Relaxed surfaces of Zn17Ti15N32 (P1)

Miller indices refer to the conventional cell with roughly a = 11.4 Å, b = 6.6 Å, c = 10.5 Å, alpha = 90.0°, beta = 90.0°, gamma = 90.0°. A slab's termination, or an adsorbate's site, needn't be the most stable one. Unless it was free, the lattice is the bulk crystal's, which may come from another functional.

A (100) slab (32 N, 15 Ti and 17 Zn atoms, net moment 2 μB), relaxed in r2SCAN with the first 32 atoms held:
64
Lattice="6.5174 0 0 -0.0017 10.354 0 0 0 24.2537" pbc="T T F"
Zn 2.444 2.591 10.203
Ti 5.69 2.587 10.227
N 2.375 4.638 10.184
Zn 2.446 7.77 10.201
Ti 5.687 7.764 10.221
N 2.374 9.809 10.197
N 5.764 4.512 10.291
N 5.753 9.683 10.298
N 0.742 1.925 11.101
N 0.741 7.098 11.096
Zn 4.057 0.004 11.184
N 4.129 2.049 11.207
Ti 0.815 5.178 11.168
Zn 4.061 5.18 11.188
N 4.131 7.22 11.207
Ti 0.81 10.351 11.167
Zn 0.807 2.59 13.039
N 0.871 4.639 13.02
Zn 0.798 7.772 13.034
N 0.862 9.812 13.011
Ti 4.077 2.591 13.058
N 4.002 4.517 13.129
Ti 4.07 7.766 13.057
N 3.987 9.686 13.113
N 2.512 1.937 13.94
N 2.499 7.09 13.932
Ti 2.426 0.002 13.998
Zn 5.697 0 14.022
N 5.638 2.049 14.033
Ti 2.429 5.172 14.004
Zn 5.704 5.195 14.023
N 5.632 7.234 14.041
Ti 4.125 2.616 7.405
N 0.926 4.65 7.437
Ti 4.124 7.799 7.4
N 0.925 9.829 7.445
N 4.069 4.409 7.456
N 4.067 9.591 7.459
Zn 0.876 2.773 7.738
Zn 0.875 7.952 7.737
N 2.581 1.936 8.219
N 2.581 7.115 8.213
N 5.659 2.035 8.34
Ti 2.45 5.135 8.28
Zn 5.75 5.17 8.271
N 5.657 7.213 8.333
Ti 2.448 10.31 8.291
Zn 5.749 10.347 8.28
N 2.366 9.797 15.819
Ti 5.698 2.613 15.917
N 2.371 4.623 15.871
Ti 5.749 7.77 15.914
Zn 2.397 2.588 15.95
N 5.747 4.563 15.958
Zn 2.335 7.827 15.952
N 5.771 9.639 15.988
Zn 4.075 0.052 16.466
Zn 4.063 5.314 16.5
Zn 0.796 0.309 16.551
N 4.081 1.988 16.725
N 4.061 7.21 16.672
Ti 0.811 5.094 16.819
N 0.747 6.895 16.76
N 0.694 2.23 16.853

A (010) slab (64 N, 30 Ti and 34 Zn atoms, net moment 3.7 μB), relaxed in r2SCAN with the first 64 atoms held:
128
Lattice="10.354 0 0 0.0199 11.3456 0 0 0 26.2405" pbc="T T F"
N 7.22 3.34 10.604
N 2.042 3.351 10.605
N 2.048 9.005 10.615
N 7.233 9.013 10.61
Zn 5.182 3.33 10.671
Zn 10.347 3.321 10.683
Ti 2.586 5.199 10.665
Ti 7.764 5.194 10.663
N 4.511 5.264 10.739
N 9.682 5.271 10.729
Zn 5.194 8.996 10.681
Zn 10.353 8.994 10.674
Ti 2.585 10.858 10.668
N 4.506 10.929 10.73
Ti 7.811 10.862 10.682
N 9.717 10.896 10.715
N 7.079 0.405 12.237
N 1.924 6.073 12.234
N 7.097 6.068 12.235
N 2.023 0.419 12.271
Ti 5.162 0.468 12.299
Zn 10.319 0.53 12.332
Zn 2.579 2.349 12.286
Zn 7.78 2.337 12.295
Ti 5.177 6.14 12.309
Ti 10.35 6.139 12.304
Zn 2.589 8.01 12.301
Zn 7.771 8.006 12.293
N 4.636 2.322 12.352
N 9.799 2.41 12.373
N 4.637 7.992 12.365
N 9.811 7.983 12.357
Ti 5.172 3.303 13.922
Ti 10.354 3.312 13.928
Zn 2.59 5.174 13.936
N 4.637 5.155 13.868
Zn 7.769 5.172 13.939
N 9.807 5.167 13.867
Ti 5.171 8.974 13.924
Ti 10.355 8.969 13.92
N 4.638 10.84 13.867
Zn 7.768 10.85 13.931
N 9.785 10.792 13.926
N 1.934 3.237 13.997
N 7.091 3.232 14.001
N 1.935 8.911 14.006
N 7.088 8.903 13.994
Zn 2.577 10.846 13.959
N 4.508 2.424 15.49
N 9.681 2.415 15.502
Zn 10.356 6.154 15.549
N 4.515 8.098 15.497
N 9.684 8.083 15.482
N 2.03 0.512 15.635
Zn 5.173 0.489 15.56
N 7.213 0.495 15.634
Zn 10.34 0.481 15.56
Ti 7.765 2.346 15.567
Ti 2.582 2.358 15.564
N 2.047 6.177 15.622
Zn 5.179 6.158 15.554
N 7.219 6.177 15.624
Ti 2.59 8.027 15.571
Ti 7.764 8.026 15.565
Ti 0.01 3.352 7.409
Ti 5.185 3.354 7.408
N 4.666 5.06 7.42
N 9.839 5.055 7.412
Ti 0.018 9.032 7.415
Ti 5.19 9.035 7.413
N 4.673 10.741 7.425
N 9.845 10.741 7.44
N 1.883 3.25 7.488
N 7.056 3.245 7.489
N 1.89 8.933 7.497
N 7.061 8.927 7.492
Zn 2.757 4.98 7.698
Zn 7.932 4.977 7.698
Zn 2.764 10.665 7.708
Zn 7.935 10.656 7.712
N 4.497 2.425 8.937
N 9.676 2.425 8.939
N 4.504 8.099 8.941
N 9.679 8.084 8.922
Zn 0.003 0.491 9.026
Zn 5.189 0.495 9.003
Ti 2.57 2.358 9.028
Ti 7.75 2.35 9.028
Zn 0.016 6.159 8.985
Zn 5.191 6.168 8.99
Ti 2.577 8.031 9.034
Ti 7.754 8.028 9.027
N 2.031 0.514 9.096
N 7.216 0.502 9.107
N 2.045 6.178 9.089
N 7.218 6.176 9.09
N 7.207 3.324 17.15
N 2.006 3.354 17.139
N 2.039 8.997 17.142
N 7.248 9.009 17.145
Zn 5.188 3.338 17.192
Zn 10.307 3.341 17.227
Ti 2.568 5.203 17.206
Ti 7.739 5.183 17.207
Zn 5.229 8.966 17.227
Ti 2.648 10.837 17.189
N 4.559 10.886 17.223
Ti 7.77 10.873 17.245
N 4.495 5.259 17.295
N 9.662 5.268 17.288
Zn 10.358 9.039 17.252
N 9.671 10.942 17.3
Zn 2.708 2.193 18.51
Zn 2.751 7.825 18.542
Zn 7.94 7.806 18.534
Zn 0.332 0.619 18.623
Zn 7.818 2.11 18.621
N 6.888 0.418 18.746
N 1.888 6.081 18.748
N 7.053 6.08 18.745
N 2.257 0.349 18.818
Ti 5.038 0.457 18.813
N 4.629 2.235 18.751
N 9.721 2.257 18.782
Ti 5.18 6.192 18.829
Ti 10.362 6.184 18.826
N 4.667 7.894 18.806
N 9.849 7.874 18.784
